Relaxed point defects in PAs2B3 (Imm2)

Each is one defect in a periodic cell, named by the atoms that it adds and removes. Nearby atoms may have rearranged, and its site needn't be the most stable one. Unless it was free, the lattice is the bulk crystal's, which may come from another functional.

One P vacancy (As18B27P8, charge -3), loosely relaxed in r2SCAN:
53
Lattice="0 -9.968 0 -9.9684 0 0 -4.9842 -4.984 -7.0519" pbc="T T T"
As -11.635 -11.662 -7.039
As -8.304 -11.659 -7.036
As -4.989 -11.655 -7.029
As -11.638 -8.346 -7.037
As -8.282 -8.342 -7.029
As -4.964 -8.258 -6.973
P -11.656 -5.032 -7.018
P -8.266 -5.024 -7.016
B -5 -13.486 -5.99
B -11.641 -13.395 -5.898
B -8.312 -13.39 -5.892
B -11.654 -6.617 -5.866
B -8.299 -6.608 -5.864
B -11.632 -9.997 -5.776
B -8.3 -9.994 -5.774
B -4.978 -9.989 -5.794
As -3.437 -6.683 -4.77
P -9.963 -10.002 -4.669
P -6.631 -9.998 -4.668
P -3.322 -10.005 -4.665
As -9.979 -6.67 -4.704
As -6.566 -6.648 -4.741
As -9.974 -3.371 -4.677
As -6.628 -3.392 -4.699
As -3.346 -3.401 -4.705
B -9.977 -8.39 -3.55
B -6.66 -8.378 -3.553
B -3.314 -8.381 -3.561
B -9.971 -11.6 -3.539
B -6.654 -11.609 -3.548
B -3.305 -11.619 -3.548
B -3.306 -5.063 -3.444
B -9.976 -5.024 -3.422
B -6.668 -5.036 -3.428
As -8.316 -8.362 -2.324
As -4.98 -8.361 -2.341
As -1.666 -8.359 -2.331
P -8.303 -5.013 -2.323
P -4.978 -5.028 -2.338
P -1.671 -5.01 -2.326
As -8.316 -1.682 -2.31
As -4.973 -1.694 -2.336
As -1.64 -1.673 -2.3
B -8.324 -6.616 -1.2
B -4.99 -6.621 -1.201
B -1.662 -6.612 -1.205
B -8.338 -3.44 -1.201
B -4.977 -3.433 -1.191
B -1.618 -3.438 -1.184
B -4.979 -10 -1.059
B -8.431 -10.011 -0.986
B -1.54 -9.978 -0.992
B -9.974 -9.69 -0.189

One P vacancy (As18B27P8, charge -1, atomic moments summing to 1 μB), loosely relaxed in r2SCAN:
53
Lattice="0 -9.968 0 -9.9684 0 0 -4.9842 -4.984 -7.0519" pbc="T T T"
B -11.636 -13.36 -5.925
B -8.315 -13.355 -5.923
B -11.619 -6.584 -5.916
B -8.315 -6.579 -5.922
B -4.967 -6.6 -5.924
B -4.992 -13.267 -5.848
B -11.624 -9.967 -5.8
B -8.307 -9.965 -5.797
B -4.981 -9.962 -5.806
P -13.283 -9.971 -4.695
P -9.963 -9.972 -4.687
P -6.642 -9.97 -4.697
As -13.291 -6.618 -4.732
As -9.961 -6.648 -4.697
As -6.631 -6.605 -4.743
As -13.304 -3.338 -4.723
As -9.971 -3.332 -4.701
As -6.64 -3.336 -4.715
B -9.973 -11.563 -3.555
B -6.654 -11.578 -3.576
B -3.317 -11.581 -3.576
B -9.972 -8.377 -3.552
B -6.651 -8.363 -3.57
B -3.321 -8.358 -3.577
B -6.645 -4.977 -3.454
B -3.323 -4.976 -3.454
B -9.968 -4.982 -3.446
As -4.981 -11.619 -2.368
As -4.981 -8.322 -2.357
As -8.3 -11.619 -2.35
As -1.669 -11.604 -2.349
As -8.322 -8.347 -2.315
As -1.662 -8.335 -2.335
P -8.302 -4.994 -2.345
P -4.98 -4.986 -2.349
P -1.659 -4.985 -2.343
B -1.832 -9.977 -1.177
B -8.316 -6.592 -1.217
B -4.99 -6.584 -1.223
B -1.665 -6.586 -1.217
B -8.309 -3.388 -1.228
B -4.986 -3.382 -1.226
B -1.666 -3.375 -1.224
B -8.188 -10.012 -1.124
B -4.982 -9.968 -1.086
As -9.968 -6.657 -0.003
As -6.647 -6.644 -0.009
As -3.325 -6.639 -0.008
As -9.964 -3.308 -0.016
As -6.643 -3.335 -0.006
As -3.321 -3.334 -0.005
P -6.634 -0.012 0
P -3.333 -0.004 -0.007

One P vacancy (As18B27P8, charge -2, atomic moments summing to 0.6 μB), loosely relaxed in r2SCAN:
53
Lattice="0 -9.968 0 -9.9684 0 0 -4.9842 -4.984 -7.0519" pbc="T T T"
As -11.634 -11.659 -7.036
As -8.299 -11.662 -7.038
As -4.984 -11.663 -7.039
As -8.289 -8.354 -7.038
As -11.647 -8.342 -7.033
As -5.004 -8.288 -6.991
P -11.661 -5.023 -7.02
P -8.261 -5.021 -7.022
B -4.992 -13.489 -5.988
B -11.641 -13.391 -5.896
B -8.309 -13.393 -5.892
B -11.672 -6.613 -5.879
B -8.283 -6.619 -5.893
B -11.634 -9.995 -5.777
B -8.303 -10 -5.775
B -4.98 -9.996 -5.795
P -9.965 -10.002 -4.672
P -6.634 -10.016 -4.671
P -3.323 -10.003 -4.669
As -9.978 -6.666 -4.701
As -6.602 -6.677 -4.692
As -3.424 -6.664 -4.714
As -9.972 -3.368 -4.682
As -6.623 -3.389 -4.706
As -3.345 -3.39 -4.705
B -9.973 -8.389 -3.558
B -3.316 -8.387 -3.554
B -9.973 -11.601 -3.542
B -6.654 -11.618 -3.543
B -3.312 -11.613 -3.548
B -6.636 -8.409 -3.547
B -9.972 -5.018 -3.427
B -6.638 -5.023 -3.429
B -3.306 -5.038 -3.431
As -8.318 -8.353 -2.329
As -4.973 -8.367 -2.323
As -1.656 -8.358 -2.329
P -8.307 -5.012 -2.325
P -4.971 -5.022 -2.323
P -1.665 -5.013 -2.328
As -8.32 -1.676 -2.314
As -4.975 -1.694 -2.335
As -1.644 -1.67 -2.309
B -8.316 -6.613 -1.204
B -4.989 -6.621 -1.194
B -1.658 -6.614 -1.208
B -8.338 -3.421 -1.194
B -4.988 -3.424 -1.187
B -1.636 -3.434 -1.199
B -4.978 -10.01 -1.054
B -8.421 -10.001 -1.001
B -1.538 -9.982 -1.001
B -9.973 -9.678 -0.2

One As vacancy (As17B27P9, charge -3, atomic moments summing to 1.1 μB), relaxed in r2SCAN:
53
Lattice="0 -9.968 0 -9.9684 0 0 -4.9842 -4.984 -7.0519" pbc="T T T"
P -4.978 -14.936 -7.032
As -4.987 -8.398 -7.025
P -11.63 -4.982 -7.046
P -8.296 -4.978 -7.043
B -4.982 -6.611 -5.956
B -4.986 -13.421 -5.898
B -11.652 -13.337 -5.934
B -8.304 -13.333 -5.929
B -11.638 -6.579 -5.922
B -8.304 -6.583 -5.919
B -11.654 -9.974 -5.789
B -8.293 -9.972 -5.788
B -4.988 -9.878 -5.709
As -9.971 -13.3 -4.719
As -6.616 -13.283 -4.742
As -3.352 -13.291 -4.742
P -9.966 -9.961 -4.699
P -6.594 -9.961 -4.716
P -3.374 -9.96 -4.718
As -6.629 -6.651 -4.708
As -9.967 -6.636 -4.704
As -3.326 -6.647 -4.701
B -9.977 -11.562 -3.571
B -6.656 -11.558 -3.586
B -3.33 -11.56 -3.593
B -9.98 -8.366 -3.554
B -6.669 -8.393 -3.561
B -3.296 -8.393 -3.565
B -6.653 -4.964 -3.452
B -9.974 -4.97 -3.442
B -3.288 -4.966 -3.438
As -8.305 -11.62 -2.356
As -4.986 -11.622 -2.367
As -1.67 -11.621 -2.356
As -4.973 -8.311 -2.358
As -8.328 -8.287 -2.316
As -1.653 -8.258 -2.311
P -8.316 -5.002 -2.333
P -4.965 -4.993 -2.343
P -1.649 -5.032 -2.313
B -8.295 -6.57 -1.259
B -4.97 -6.582 -1.185
B -1.663 -6.574 -1.244
B -8.33 -3.391 -1.223
B -4.984 -3.388 -1.22
B -1.653 -3.396 -1.225
B -8.32 -9.953 -1.089
B -4.986 -9.958 -1.094
B -1.652 -9.949 -1.097
As -6.696 -6.63 -0.023
As -3.246 -6.625 -0.038
As -6.653 -3.341 -0.007
As -3.311 -3.342 -0.002

One As vacancy (As17B27P9, charge -1, atomic moments summing to 1 μB), loosely relaxed in r2SCAN:
53
Lattice="0 -9.968 0 -9.9684 0 0 -4.9842 -4.984 -7.0519" pbc="T T T"
As -4.986 -8.353 -7.048
P -11.629 -4.982 -7.045
P -8.295 -4.981 -7.045
P -4.975 -4.984 -7.038
B -4.964 -13.43 -5.889
B -11.637 -13.345 -5.92
B -8.298 -13.343 -5.926
B -11.637 -6.582 -5.919
B -8.307 -6.582 -5.919
B -4.986 -6.602 -5.934
B -11.641 -9.963 -5.793
B -8.297 -9.965 -5.796
B -4.977 -9.848 -5.7
As -13.303 -13.295 -4.722
As -9.962 -13.298 -4.714
As -6.616 -13.278 -4.742
P -9.964 -9.968 -4.698
P -6.625 -9.973 -4.701
P -3.336 -9.963 -4.692
As -9.967 -6.636 -4.71
As -6.64 -6.639 -4.709
As -3.325 -6.638 -4.706
B -9.971 -11.566 -3.571
B -6.647 -11.569 -3.576
B -3.329 -11.566 -3.574
B -9.973 -8.367 -3.57
B -6.654 -8.37 -3.565
B -3.307 -8.37 -3.559
B -9.976 -4.974 -3.452
B -6.646 -4.982 -3.447
B -3.313 -4.97 -3.448
As -11.629 -11.62 -2.359
As -8.303 -11.625 -2.36
As -4.983 -11.621 -2.36
As -11.615 -8.303 -2.338
As -8.327 -8.308 -2.331
As -4.978 -8.315 -2.349
P -8.338 -4.991 -2.329
P -4.977 -4.985 -2.342
P -1.658 -4.997 -2.345
B -8.284 -6.588 -1.254
B -1.727 -6.578 -1.299
B -4.982 -6.58 -1.203
B -8.321 -3.388 -1.219
B -4.988 -3.384 -1.218
B -1.661 -3.39 -1.224
B -8.311 -9.967 -1.097
B -4.982 -9.965 -1.092
B -1.652 -9.961 -1.093
As -6.681 -6.634 -0.002
As -3.276 -6.632 -0.012
As -6.65 -3.336 -0.006
As -3.318 -3.335 -0.005

One As vacancy (As17B27P9, charge -2, atomic moments summing to 0.5 μB), loosely relaxed in r2SCAN:
53
Lattice="0 -9.968 0 -9.9684 0 0 -4.9842 -4.984 -7.0519" pbc="T T T"
P -11.633 -14.945 -7.047
P -8.293 -14.944 -7.045
P -4.974 -4.985 -7.034
B -4.962 -13.443 -5.879
B -11.646 -13.335 -5.929
B -8.301 -13.332 -5.933
B -11.635 -6.579 -5.923
B -8.308 -6.581 -5.921
B -4.983 -6.612 -5.938
B -11.649 -9.972 -5.801
B -8.299 -9.973 -5.804
B -4.978 -9.851 -5.692
As -13.306 -13.3 -4.727
As -9.967 -13.3 -4.723
As -6.618 -13.28 -4.746
P -9.967 -9.965 -4.703
P -6.622 -9.975 -4.705
P -3.343 -9.963 -4.696
As -13.288 -6.639 -4.698
As -9.965 -6.635 -4.705
As -6.64 -6.636 -4.706
B -9.976 -11.565 -3.577
B -6.651 -11.57 -3.577
B -3.331 -11.569 -3.578
B -9.977 -8.37 -3.566
B -6.656 -8.377 -3.565
B -3.298 -8.379 -3.557
B -9.977 -4.966 -3.448
B -6.645 -4.965 -3.448
B -3.292 -4.965 -3.432
As -11.63 -11.623 -2.356
As -8.31 -11.621 -2.359
As -4.984 -11.622 -2.359
As -8.33 -8.281 -2.327
As -4.975 -8.306 -2.348
As -1.644 -8.268 -2.318
P -8.331 -5.01 -2.333
P -4.969 -4.991 -2.342
P -1.654 -5.034 -2.327
B -1.658 -6.577 -1.26
B -8.346 -6.578 -1.236
B -4.98 -6.576 -1.189
B -8.32 -3.397 -1.23
B -4.989 -3.387 -1.22
B -1.661 -3.402 -1.231
B -8.316 -9.954 -1.1
B -4.984 -9.96 -1.093
B -1.651 -9.951 -1.097
As -6.709 -6.634 -0.025
As -3.249 -6.63 -0.043
As -9.967 -3.386 0
As -6.652 -3.338 -0.008
As -3.317 -3.338 -0.006

One B vacancy (As18B26P9, charge -3), loosely relaxed in r2SCAN:
53
Lattice="0 -9.968 0 -9.9684 0 0 -4.9842 -4.984 -7.0519" pbc="T T T"
P -11.627 -14.942 -7.045
P -4.964 -14.903 -6.992
As -14.925 -11.697 -7.024
As -4.988 -8.32 -7.04
P -8.279 -4.973 -7.031
B -4.987 -6.572 -5.951
B -8.287 -13.351 -5.876
B -11.662 -13.348 -5.896
B -11.638 -6.576 -5.918
B -8.302 -6.578 -5.912
B -11.631 -9.969 -5.801
B -8.301 -9.968 -5.795
B -4.983 -9.978 -5.827
As -3.476 -13.322 -4.82
As -9.982 -13.295 -4.724
P -9.962 -9.972 -4.692
P -6.629 -9.992 -4.696
P -3.324 -9.99 -4.698
As -9.967 -6.631 -4.706
As -6.629 -6.629 -4.702
As -3.329 -6.632 -4.705
As -6.549 -3.354 -4.734
B -9.98 -11.569 -3.562
B -6.672 -11.597 -3.575
B -3.316 -11.619 -3.6
B -9.966 -8.366 -3.566
B -6.646 -8.377 -3.576
B -3.306 -8.379 -3.575
B -3.316 -4.944 -3.46
B -9.975 -4.963 -3.448
B -6.665 -4.959 -3.436
As -8.303 -11.603 -2.355
As -4.98 -11.629 -2.377
As -1.684 -11.607 -2.365
As -4.97 -8.325 -2.351
P -4.976 -4.989 -2.351
P -1.674 -4.981 -2.355
As -11.615 -8.315 -2.332
As -8.299 -8.315 -2.341
P -8.298 -4.983 -2.347
B -8.329 -6.55 -1.225
B -4.972 -6.579 -1.208
B -1.625 -6.551 -1.213
B -8.324 -3.374 -1.224
B -4.988 -3.385 -1.223
B -1.661 -3.375 -1.229
B -8.334 -9.976 -1.083
B -4.97 -9.979 -1.087
B -1.611 -9.975 -1.068
As -3.291 -6.65 0
As -6.649 -6.648 -0.014
As -6.65 -3.332 -0.007
As -3.317 -3.334 -0.004

One B vacancy (As18B26P9, charge -2, atomic moments summing to 0.6 μB), loosely relaxed in r2SCAN:
53
Lattice="0 -9.968 0 -9.9684 0 0 -4.9842 -4.984 -7.0519" pbc="T T T"
As -4.983 -8.322 -7.051
As -5.013 -11.66 -7.011
P -11.627 -4.981 -7.044
P -8.279 -4.979 -7.043
P -4.97 -4.961 -7.007
B -4.978 -6.589 -5.951
B -11.659 -13.358 -5.899
B -8.292 -13.344 -5.909
B -11.635 -6.582 -5.917
B -8.302 -6.578 -5.916
B -11.632 -9.97 -5.798
B -8.303 -9.962 -5.796
B -4.985 -9.966 -5.813
As -3.455 -13.325 -4.782
As -9.979 -13.298 -4.715
As -6.597 -13.27 -4.73
P -9.964 -9.97 -4.693
P -6.635 -9.966 -4.692
P -3.322 -9.989 -4.693
As -9.964 -6.635 -4.709
As -6.626 -6.635 -4.714
As -3.325 -6.638 -4.705
B -9.974 -11.57 -3.565
B -6.653 -11.569 -3.57
B -3.306 -11.615 -3.59
B -9.97 -8.366 -3.566
B -6.648 -8.364 -3.567
B -3.31 -8.379 -3.571
B -9.97 -4.972 -3.451
B -6.621 -4.97 -3.46
B -3.303 -4.959 -3.453
As -8.305 -11.611 -2.355
As -4.969 -11.623 -2.37
As -1.676 -11.611 -2.365
As -4.974 -8.323 -2.351
P -1.667 -4.98 -2.355
As -8.305 -8.324 -2.341
As -1.651 -8.32 -2.335
P -8.306 -4.98 -2.348
P -4.964 -4.987 -2.348
B -8.325 -6.586 -1.207
B -4.988 -6.582 -1.211
B -1.645 -6.557 -1.22
B -8.313 -3.38 -1.224
B -4.985 -3.382 -1.223
B -1.656 -3.377 -1.231
B -8.324 -9.981 -1.084
B -4.971 -9.973 -1.088
B -1.612 -9.983 -1.079
As -6.655 -6.651 -0.002
As -3.311 -6.634 -0.011
As -6.644 -3.336 -0.005
As -3.314 -3.331 -0.008

One interstitial P atom (As18B27P10, charge +1), loosely relaxed in r2SCAN:
55
Lattice="0 -9.968 0 -9.9684 0 0 -4.9842 -4.984 -7.0519" pbc="T T T"
As -11.643 -11.634 -7.027
As -8.341 -11.648 -7.028
As -5.012 -11.602 -7.039
As -5.02 -8.372 -7.045
As -11.654 -8.334 -7.024
As -8.35 -8.348 -7.023
P -11.561 -4.993 -7
P -8.467 -5.022 -7.009
P -5.647 -5.239 -6.613
B -11.647 -13.36 -5.886
B -8.373 -13.372 -5.891
B -5.022 -13.362 -5.852
B -11.665 -6.598 -5.901
B -8.379 -6.62 -5.884
B -11.654 -9.979 -5.766
B -8.334 -9.993 -5.773
B -5.004 -9.99 -5.774
B -5.027 -6.763 -5.793
P -9.986 -9.988 -4.668
P -6.657 -9.999 -4.694
P -3.34 -9.989 -4.667
As -10.014 -6.656 -4.668
As -6.704 -6.696 -4.651
As -3.334 -6.663 -4.671
As -6.718 -3.353 -4.651
As -3.336 -3.382 -4.669
As -10.003 -3.335 -4.643
B -6.668 -11.584 -3.559
B -9.979 -8.389 -3.555
B -6.581 -8.391 -3.613
B -10.006 -11.556 -3.508
B -3.372 -11.591 -3.55
B -3.325 -8.388 -3.533
B -9.999 -4.996 -3.406
B -6.673 -5.007 -3.409
B -3.353 -5.016 -3.411
As -8.184 -8.234 -2.489
As -1.674 -8.367 -2.305
As -4.979 -8.336 -2.329
P -8.328 -4.972 -2.311
P -5.01 -5.009 -2.312
P -1.688 -5.021 -2.309
As -8.309 -1.658 -2.341
As -5.019 -1.675 -2.331
As -1.716 -1.696 -2.317
B -7.947 -9.929 -1.247
B -8.307 -6.566 -1.2
B -5.013 -6.605 -1.193
B -1.702 -6.619 -1.183
B -8.332 -3.371 -1.18
B -5.023 -3.404 -1.196
B -1.712 -3.42 -1.186
B -5.023 -9.981 -1.071
B -1.939 -10.037 -1.051
P -9.474 -9.131 -0.719

One interstitial P atom (As18B27P10, charge -1), loosely relaxed in r2SCAN:
55
Lattice="0 -9.968 0 -9.9684 0 0 -4.9842 -4.984 -7.0519" pbc="T T T"
As -11.639 -11.63 -7.036
As -8.33 -11.604 -7.035
As -5.018 -11.535 -7.012
As -4.974 -8.424 -7.002
As -11.617 -8.329 -7.033
As -8.302 -8.305 -7.034
P -11.513 -5.021 -7.009
P -8.392 -4.957 -7.015
B -11.638 -13.369 -5.908
B -8.348 -13.333 -5.882
B -11.587 -6.604 -5.873
B -8.303 -6.565 -5.906
B -5.07 -13.207 -5.848
B -11.631 -9.972 -5.771
B -5.002 -9.979 -5.75
B -8.312 -9.95 -5.774
B -4.909 -6.771 -5.789
P -9.963 -9.964 -4.668
P -6.641 -9.966 -4.678
P -3.324 -9.972 -4.67
As -9.931 -6.653 -4.659
As -13.255 -6.647 -4.665
As -6.622 -6.641 -4.706
As -9.989 -3.314 -4.658
As -6.668 -3.338 -4.675
As -3.351 -3.342 -4.726
B -6.6 -11.583 -3.617
B -6.687 -8.353 -3.555
B -3.374 -8.339 -3.592
B -3.289 -11.574 -3.543
B -9.952 -11.538 -3.528
B -9.989 -8.378 -3.524
B -9.966 -4.975 -3.413
B -6.644 -4.989 -3.432
B -3.332 -4.967 -3.444
As -4.962 -11.619 -2.356
As -1.782 -8.243 -2.42
As -8.201 -1.716 -2.427
As -1.626 -11.542 -2.272
As -8.325 -8.381 -2.273
As -5.01 -8.313 -2.348
P -8.29 -5.023 -2.318
P -4.983 -4.982 -2.331
P -1.669 -4.938 -2.323
B -1.968 -9.791 -1.154
B -8.333 -6.604 -1.176
B -5.005 -6.58 -1.204
B -1.707 -6.531 -1.209
B -8.291 -3.421 -1.207
B -4.981 -3.378 -1.208
B -1.655 -3.348 -1.173
B -7.985 -10.129 -1.126
B -4.975 -9.961 -1.075
P -0.375 -9.117 -0.399
P -9.519 -0.942 -0.332

One interstitial P atom (As18B27P10, charge -3), loosely relaxed in r2SCAN:
55
Lattice="0 -9.968 0 -9.9684 0 0 -4.9842 -4.984 -7.0519" pbc="T T T"
As -14.839 -8.284 -6.955
P -11.611 -5.046 -7.042
B -11.47 -6.675 -6.032
B -5.149 -6.465 -5.972
B -11.617 -13.385 -5.933
B -8.295 -13.365 -5.936
B -4.966 -13.343 -5.932
B -8.331 -6.577 -5.943
B -8.286 -9.976 -5.791
B -4.946 -9.977 -5.751
B -11.603 -9.931 -5.772
P -12.675 -7.763 -5.024
P -13.242 -10.145 -4.654
P -9.921 -9.982 -4.705
P -6.612 -9.974 -4.692
As -9.932 -6.659 -4.739
As -6.737 -6.62 -4.741
As -9.951 -3.351 -4.71
As -13.252 -3.335 -4.713
As -6.624 -3.328 -4.711
As -4.057 -6.353 -4.31
B -3.295 -11.653 -3.573
B -9.948 -11.568 -3.577
B -6.616 -11.563 -3.562
B -9.938 -8.378 -3.58
B -6.615 -8.356 -3.595
B -9.957 -4.998 -3.458
B -3.2 -8.725 -3.412
B -6.648 -4.967 -3.441
B -3.306 -4.806 -3.383
As -8.281 -11.629 -2.355
As -8.264 -8.336 -2.357
As -4.921 -8.34 -2.388
As -4.93 -1.668 -2.356
As -11.556 -8.394 -2.307
P -11.602 -4.99 -2.348
P -8.288 -4.979 -2.335
P -4.944 -4.946 -2.336
As -11.599 -1.69 -2.337
B -4.944 -6.576 -1.257
B -4.924 -3.384 -1.274
B -8.267 -6.584 -1.213
B -1.648 -6.596 -1.239
B -8.259 -3.374 -1.211
B -1.57 -3.39 -1.182
B -8.302 -9.978 -1.084
B -4.998 -9.962 -1.097
B -1.639 -9.989 -1.071
As -6.498 -3.371 -0.132
P -9.973 -9.951 -0.022
As -9.939 -6.624 -0.007
As -6.583 -6.649 -0.001
As -3.296 -6.641 -0.021
As -3.272 -3.342 -0.021
P -3.311 -0.021 -0.013

One interstitial P atom (As18B27P10, charge +2, atomic moments summing to 0.6 μB), loosely relaxed in r2SCAN:
55
Lattice="0 -9.968 0 -9.9684 0 0 -4.9842 -4.984 -7.0519" pbc="T T T"
As -11.62 -11.61 -7.048
As -11.631 -8.319 -7.049
B -8.351 -13.354 -5.954
B -4.953 -13.356 -5.956
B -11.584 -13.334 -5.96
B -11.614 -6.579 -5.941
B -8.354 -6.586 -5.939
B -5.001 -6.546 -5.918
B -11.625 -9.958 -5.789
B -8.306 -9.967 -5.79
B -4.979 -9.965 -5.78
As -13.159 -13.202 -4.706
As -6.761 -13.181 -4.708
P -13.281 -9.959 -4.69
P -9.962 -9.97 -4.693
P -6.643 -9.973 -4.694
As -6.746 -6.775 -4.707
As -13.215 -6.711 -4.706
As -9.977 -6.639 -4.706
P -5.076 -4.909 -4.698
As -9.964 -3.334 -4.698
B -9.969 -11.566 -3.572
B -9.978 -8.368 -3.574
B -6.649 -11.522 -3.535
B -3.322 -11.522 -3.55
B -6.669 -8.422 -3.531
B -3.331 -8.388 -3.548
B -9.962 -4.984 -3.452
B -6.627 -5.015 -3.411
B -3.352 -4.971 -3.439
As -11.616 -11.628 -2.358
As -8.309 -11.627 -2.362
As -4.975 -11.627 -2.353
As -11.628 -8.315 -2.356
As -8.317 -8.326 -2.359
As -4.989 -8.319 -2.342
P -11.595 -4.992 -2.331
P -8.327 -4.998 -2.323
P -4.966 -5.002 -2.2
B -8.292 -6.595 -1.218
B -4.989 -6.608 -1.166
B -1.662 -6.59 -1.213
B -8.297 -3.384 -1.225
B -4.992 -3.363 -1.186
B -1.659 -3.385 -1.218
B -8.282 -9.964 -1.142
B -4.98 -9.967 -1.099
B -1.679 -9.96 -1.123
P -9.944 -9.975 -0.133
P -6.637 -9.966 -0.007
As -9.95 -6.595 -0.026
As -3.311 -6.632 -0.001
As -9.952 -3.362 -0.014
As -3.311 -3.347 0
P -3.315 -0.009 0

One interstitial P atom (As18B27P10, charge -2, atomic moments summing to 0.4 μB), loosely relaxed in r2SCAN:
55
Lattice="0 -9.968 0 -9.9684 0 0 -4.9842 -4.984 -7.0519" pbc="T T T"
As -14.86 -8.279 -6.967
P -11.607 -5.05 -7.033
B -11.452 -6.68 -5.999
B -5.188 -6.462 -5.98
B -11.609 -13.392 -5.927
B -8.292 -13.364 -5.931
B -4.964 -13.339 -5.929
B -8.345 -6.583 -5.94
B -11.583 -9.989 -5.797
B -8.275 -9.976 -5.797
B -4.94 -9.974 -5.756
P -12.733 -7.708 -5.108
P -13.229 -10.125 -4.668
P -9.918 -9.991 -4.701
P -6.607 -9.977 -4.691
As -9.925 -6.66 -4.715
As -6.762 -6.623 -4.738
As -9.946 -3.353 -4.706
As -13.249 -3.335 -4.715
As -6.624 -3.331 -4.709
As -4.112 -6.345 -4.301
B -9.946 -11.578 -3.57
B -6.619 -11.567 -3.563
B -3.3 -11.644 -3.567
B -9.915 -8.387 -3.568
B -6.612 -8.361 -3.588
B -3.148 -8.638 -3.474
B -9.952 -4.998 -3.449
B -6.652 -4.966 -3.439
B -3.303 -4.818 -3.38
As -4.911 -8.336 -2.384
As -8.278 -1.666 -2.353
As -4.94 -1.669 -2.359
As -11.539 -8.377 -2.311
As -8.25 -8.342 -2.347
P -11.599 -4.991 -2.344
P -8.288 -4.982 -2.329
P -4.95 -4.946 -2.328
As -11.599 -1.685 -2.341
B -4.923 -3.385 -1.269
B -8.266 -6.589 -1.211
B -4.94 -6.582 -1.248
B -1.635 -6.596 -1.23
B -8.262 -3.377 -1.21
B -1.582 -3.392 -1.184
B -8.295 -9.987 -1.08
B -4.995 -9.973 -1.093
B -1.641 -9.981 -1.082
As -6.508 -3.394 -0.116
P -9.976 -9.942 -0.023
As -6.58 -6.672 -0.01
As -9.932 -6.622 -0.003
As -3.29 -6.646 -0.017
As -3.279 -3.343 -0.018
P -3.315 -0.018 -0.007

One interstitial As atom (As19B27P9, charge +1), loosely relaxed in r2SCAN:
55
Lattice="0 -9.968 0 -9.9684 0 0 -4.9842 -4.984 -7.0519" pbc="T T T"
As -11.644 -11.634 -7.027
As -8.343 -11.647 -7.031
As -5.013 -11.56 -7.036
As -8.352 -8.353 -7.023
As -5.018 -8.38 -7.042
As -11.655 -8.335 -7.023
P -11.567 -4.996 -6.994
P -8.488 -5.023 -7.026
As -5.711 -5.271 -6.623
B -11.641 -13.36 -5.884
B -8.373 -13.375 -5.901
B -4.976 -13.283 -5.856
B -11.665 -6.6 -5.899
B -8.375 -6.624 -5.887
B -11.656 -9.979 -5.765
B -8.337 -9.996 -5.771
B -5.008 -9.977 -5.764
B -5.017 -6.831 -5.736
P -9.988 -9.987 -4.667
P -6.662 -10.009 -4.688
P -3.34 -9.983 -4.664
As -10.012 -6.659 -4.67
As -3.324 -6.665 -4.66
As -6.707 -3.372 -4.67
As -3.322 -3.371 -4.662
As -6.709 -6.734 -4.625
As -9.995 -3.336 -4.646
B -6.674 -11.599 -3.561
B -3.377 -11.588 -3.552
B -9.982 -8.388 -3.558
B -6.596 -8.418 -3.589
B -10.003 -11.556 -3.509
B -3.323 -8.383 -3.527
B -9.996 -4.997 -3.408
B -6.671 -5.019 -3.414
B -3.353 -5.011 -3.41
As -8.201 -8.248 -2.475
As -1.674 -8.354 -2.311
As -4.983 -8.342 -2.323
P -8.322 -4.971 -2.316
P -5.011 -5.012 -2.314
P -1.686 -5.014 -2.309
As -8.313 -1.657 -2.331
As -5.027 -1.68 -2.333
As -1.721 -1.699 -2.334
B -7.969 -9.939 -1.214
B -8.307 -6.558 -1.202
B -5.016 -6.607 -1.194
B -1.704 -6.609 -1.182
B -8.332 -3.375 -1.179
B -5.026 -3.408 -1.197
B -1.713 -3.414 -1.183
B -5.044 -9.987 -1.068
B -2.014 -10.02 -1.138
P -9.444 -9.055 -0.661

One interstitial As atom (As19B27P9, charge -1), loosely relaxed in r2SCAN:
55
Lattice="0 -9.968 0 -9.9684 0 0 -4.9842 -4.984 -7.0519" pbc="T T T"
As -5.003 -8.388 -7.051
As -11.644 -11.642 -7.033
As -8.33 -11.644 -7.033
As -4.985 -11.49 -7.012
As -11.657 -8.337 -7.031
As -8.344 -8.348 -7.032
P -11.589 -5.01 -7.004
P -8.483 -5.035 -7.035
As -5.855 -5.313 -6.59
B -11.628 -13.37 -5.881
B -8.338 -13.38 -5.911
B -4.876 -13.161 -5.875
B -11.667 -6.605 -5.897
B -8.382 -6.628 -5.879
B -11.656 -9.984 -5.768
B -8.333 -9.991 -5.772
B -5.016 -9.934 -5.757
B -5.037 -6.85 -5.8
P -9.987 -9.988 -4.665
P -6.667 -9.994 -4.669
P -3.342 -9.977 -4.657
As -10.018 -6.678 -4.667
As -3.353 -6.675 -4.687
As -9.967 -3.342 -4.665
As -6.632 -3.332 -4.716
As -3.312 -3.343 -4.655
As -6.701 -6.737 -4.626
B -6.708 -11.592 -3.551
B -3.369 -11.595 -3.555
B -6.635 -8.41 -3.558
B -10.001 -11.567 -3.519
B -9.983 -8.4 -3.538
B -3.31 -8.377 -3.516
B -9.986 -5.003 -3.42
B -6.655 -5.002 -3.448
B -3.355 -5.005 -3.433
As -8.241 -8.286 -2.418
As -1.723 -1.709 -2.367
As -1.652 -8.386 -2.266
As -4.991 -8.347 -2.323
P -8.299 -4.976 -2.342
P -5.007 -5.01 -2.33
P -1.685 -5.03 -2.323
As -5.032 -1.674 -2.345
As -8.321 -1.644 -2.317
B -2.011 -10.106 -1.164
B -8.048 -9.94 -1.161
B -8.305 -6.555 -1.215
B -5.007 -6.603 -1.197
B -1.678 -6.602 -1.169
B -8.329 -3.389 -1.203
B -5.021 -3.406 -1.207
B -1.7 -3.424 -1.205
B -5.054 -9.991 -1.06
P -9.471 -9.044 -0.512
